Relaxed structures: LuSbI6

Biaxial strain was applied to LuSbI6 in the (001) plane. Positive strain is tensile. Indices refer to the conventional cell of the ordered crystal (C2). The atoms and the rest of the lattice relaxed, so that the only stress is the imposed one.

LuSbI6 (C2), relaxed in optB88-vdW (CP2K):
{"group": "C2", "cell": {"a": 7.498, "b": 13.04, "c": 7.436, "beta": 109.44}, "sites": [["I", "4c", 0.2418, 0.9987, 0.7505], ["I", "4c", 0.2424, 0.1614, 0.2544], ["I", "4c", 0.2438, 0.8393, 0.2495], ["Lu", "2a", 0, 0.0018, 0], ["Sb", "2a", 0, 0.3333, 0]]}

LuSbI6 (C2), -1% biaxial strain in the (001) plane, relaxed in r2SCAN+D3(BJ) (our DFT code):
{"group": "C2", "cell": {"a": 7.379, "b": 12.776, "c": 7.415, "beta": 109.21}, "sites": [["I", "4c", 0.2412, 0.1637, 0.2517], ["I", "4c", 0.2447, 0.9984, 0.7523], ["I", "4c", 0.2475, 0.8381, 0.2483], ["Lu", "2a", 0, 0.0001, 0], ["Sb", "2a", 0, 0.3335, 0]]}

LuSbI6 (C2), -1% biaxial strain in the (001) plane, relaxed in rVV10 (our DFT code):
{"group": "C2", "cell": {"a": 7.386, "b": 12.793, "c": 7.344, "beta": 109.43}, "sites": [["I", "4c", 0.2443, 0.0022, 0.7454], ["I", "4c", 0.2456, 0.8354, 0.256], ["I", "4c", 0.2497, 0.6627, 0.7411], ["Lu", "2a", 0, 0.9999, 0], ["Sb", "2a", 0, 0.3336, 0]]}

LuSbI6 (C2), -1% biaxial strain in the (001) plane, relaxed in HSE06+D3(BJ) (our DFT code):
{"group": "C2", "cell": {"a": 7.225, "b": 12.514, "c": 7.215, "beta": 109.37}, "sites": [["I", "4c", 0.2469, 0.0014, 0.7458], ["I", "4c", 0.2477, 0.8343, 0.2549], ["I", "4c", 0.2491, 0.6644, 0.743], ["Lu", "2a", 0, 0.9999, 0], ["Sb", "2a", 0, 0.3337, 0]]}

LuSbI6 (C2), -1% biaxial strain in the (001) plane, relaxed in optB88-vdW (CP2K):
{"group": "C2", "cell": {"a": 7.425, "b": 12.91, "c": 7.463, "beta": 109.18}, "sites": [["I", "4c", 0.2426, 0, 0.7498], ["I", "4c", 0.243, 0.838, 0.2503], ["I", "4c", 0.2454, 0.1615, 0.2541], ["Lu", "2a", 0, 0.0015, 0], ["Sb", "2a", 0, 0.3334, 0]]}

LuSbI6 (C2), +1% biaxial strain in the (001) plane, relaxed in r2SCAN+D3(BJ) (our DFT code):
{"group": "C2", "cell": {"a": 7.528, "b": 13.034, "c": 7.371, "beta": 109.68}, "sites": [["I", "4c", 0.2343, 0.1637, 0.2516], ["I", "4c", 0.2428, 0.9956, 0.7537], ["I", "4c", 0.2497, 0.8409, 0.2469], ["Lu", "2a", 0, 0.0003, 0], ["Sb", "2a", 0, 0.3334, 0]]}

LuSbI6 (C2), +1% biaxial strain in the (001) plane, relaxed in rVV10 (our DFT code):
{"group": "C2", "cell": {"a": 7.536, "b": 13.051, "c": 7.284, "beta": 110.01}, "sites": [["I", "4c", 0.2427, 0.9998, 0.7469], ["I", "4c", 0.2443, 0.1627, 0.2594], ["I", "4c", 0.2477, 0.8378, 0.2547], ["Lu", "2a", 0, 0.0001, 0], ["Sb", "2a", 0, 0.3334, 0]]}

LuSbI6 (C2), +1% biaxial strain in the (001) plane, relaxed in HSE06+D3(BJ) (our DFT code):
{"group": "C2", "cell": {"a": 7.371, "b": 12.767, "c": 7.166, "beta": 109.92}, "sites": [["I", "4c", 0.2452, 0.1645, 0.2569], ["I", "4c", 0.2457, 0.9992, 0.7477], ["I", "4c", 0.2494, 0.8365, 0.2531], ["Lu", "2a", 0, 0.0001, 0], ["Sb", "2a", 0, 0.3336, 0]]}

LuSbI6 (C2), +1% biaxial strain in the (001) plane, relaxed in optB88-vdW (CP2K):
{"group": "C2", "cell": {"a": 7.575, "b": 13.171, "c": 7.408, "beta": 109.69}, "sites": [["I", "4c", 0.2389, 0.1614, 0.2546], ["I", "4c", 0.2409, 0.9974, 0.7512], ["I", "4c", 0.245, 0.8407, 0.249], ["Lu", "2a", 0, 0.0018, 0], ["Sb", "2a", 0, 0.3333, 0]]}

LuSbI6 (C2), +2% biaxial strain in the (001) plane, relaxed in r2SCAN+D3(BJ) (our DFT code):
{"group": "C2", "cell": {"a": 7.602, "b": 13.163, "c": 7.349, "beta": 109.91}, "sites": [["I", "4c", 0.2306, 0.1636, 0.2517], ["I", "4c", 0.2417, 0.9941, 0.7544], ["I", "4c", 0.2491, 0.3424, 0.7537], ["Lu", "2a", 0, 0.0003, 0], ["Sb", "2a", 0, 0.3334, 0]]}

LuSbI6 (C2), +2% biaxial strain in the (001) plane, relaxed in rVV10 (our DFT code):
{"group": "C2", "cell": {"a": 7.61, "b": 13.18, "c": 7.257, "beta": 110.3}, "sites": [["I", "4c", 0.2408, 0.1626, 0.26], ["I", "4c", 0.2418, 0.9984, 0.7477], ["I", "4c", 0.2488, 0.8392, 0.254], ["Lu", "2a", 0, 0.0002, 0], ["Sb", "2a", 0, 0.3333, 0]]}

LuSbI6 (C2), +2% biaxial strain in the (001) plane, relaxed in HSE06+D3(BJ) (our DFT code):
{"group": "C2", "cell": {"a": 7.444, "b": 12.894, "c": 7.142, "beta": 110.19}, "sites": [["I", "4c", 0.2421, 0.1645, 0.257], ["I", "4c", 0.2449, 0.9979, 0.7485], ["I", "4c", 0.2497, 0.3377, 0.7477], ["Lu", "2a", 0, 0.0002, 0], ["Sb", "2a", 0, 0.3335, 0]]}

LuSbI6 (C2), +2% biaxial strain in the (001) plane, relaxed in optB88-vdW (CP2K):
{"group": "C2", "cell": {"a": 7.65, "b": 13.301, "c": 7.382, "beta": 109.95}, "sites": [["I", "4c", 0.2355, 0.1614, 0.255], ["I", "4c", 0.24, 0.9961, 0.7518], ["I", "4c", 0.2462, 0.842, 0.2486], ["Lu", "2a", 0, 0.0018, 0], ["Sb", "2a", 0, 0.3332, 0]]}

LuSbI6 (C2), +2% biaxial strain in the (001) plane, other dimensions held, relaxed in r2SCAN+D3(BJ) (our DFT code):
{"group": "C2", "cell": {"a": 7.602, "b": 13.163, "c": 7.409, "beta": 109.81}, "sites": [["I", "4c", 0.2299, 0.1637, 0.2499], ["I", "4c", 0.2415, 0.9938, 0.7556], ["I", "4c", 0.249, 0.3427, 0.7551], ["Lu", "2a", 0, 0.0003, 0], ["Sb", "2a", 0, 0.3334, 0]]}

LuSbI6 (C2), +2% biaxial strain in the (001) plane, other dimensions held, relaxed in rVV10 (our DFT code):
{"group": "C2", "cell": {"a": 7.61, "b": 13.18, "c": 7.331, "beta": 110.09}, "sites": [["I", "4c", 0.2394, 0.1627, 0.258], ["I", "4c", 0.2416, 0.9979, 0.749], ["I", "4c", 0.2487, 0.8397, 0.2525], ["Lu", "2a", 0, 0.0002, 0], ["Sb", "2a", 0, 0.3334, 0]]}

LuSbI6 (C2), +2% biaxial strain in the (001) plane, other dimensions held, relaxed in HSE06+D3(BJ) (our DFT code):
{"group": "C2", "cell": {"a": 7.444, "b": 12.894, "c": 7.207, "beta": 110.01}, "sites": [["I", "4c", 0.2409, 0.1645, 0.2553], ["I", "4c", 0.2449, 0.9975, 0.7499], ["I", "4c", 0.2497, 0.3381, 0.7491], ["Lu", "2a", 0, 0.0002, 0], ["Sb", "2a", 0, 0.3335, 0]]}

LuSbI6 (C2), +2% biaxial strain in the (001) plane, other dimensions held, relaxed in optB88-vdW (CP2K):
{"group": "C2", "cell": {"a": 7.65, "b": 13.301, "c": 7.452, "beta": 109.8}, "sites": [["I", "4c", 0.2345, 0.1614, 0.2529], ["I", "4c", 0.2397, 0.9957, 0.7532], ["I", "4c", 0.2462, 0.8424, 0.247], ["Lu", "2a", 0, 0.0018, 0], ["Sb", "2a", 0, 0.3332, 0]]}
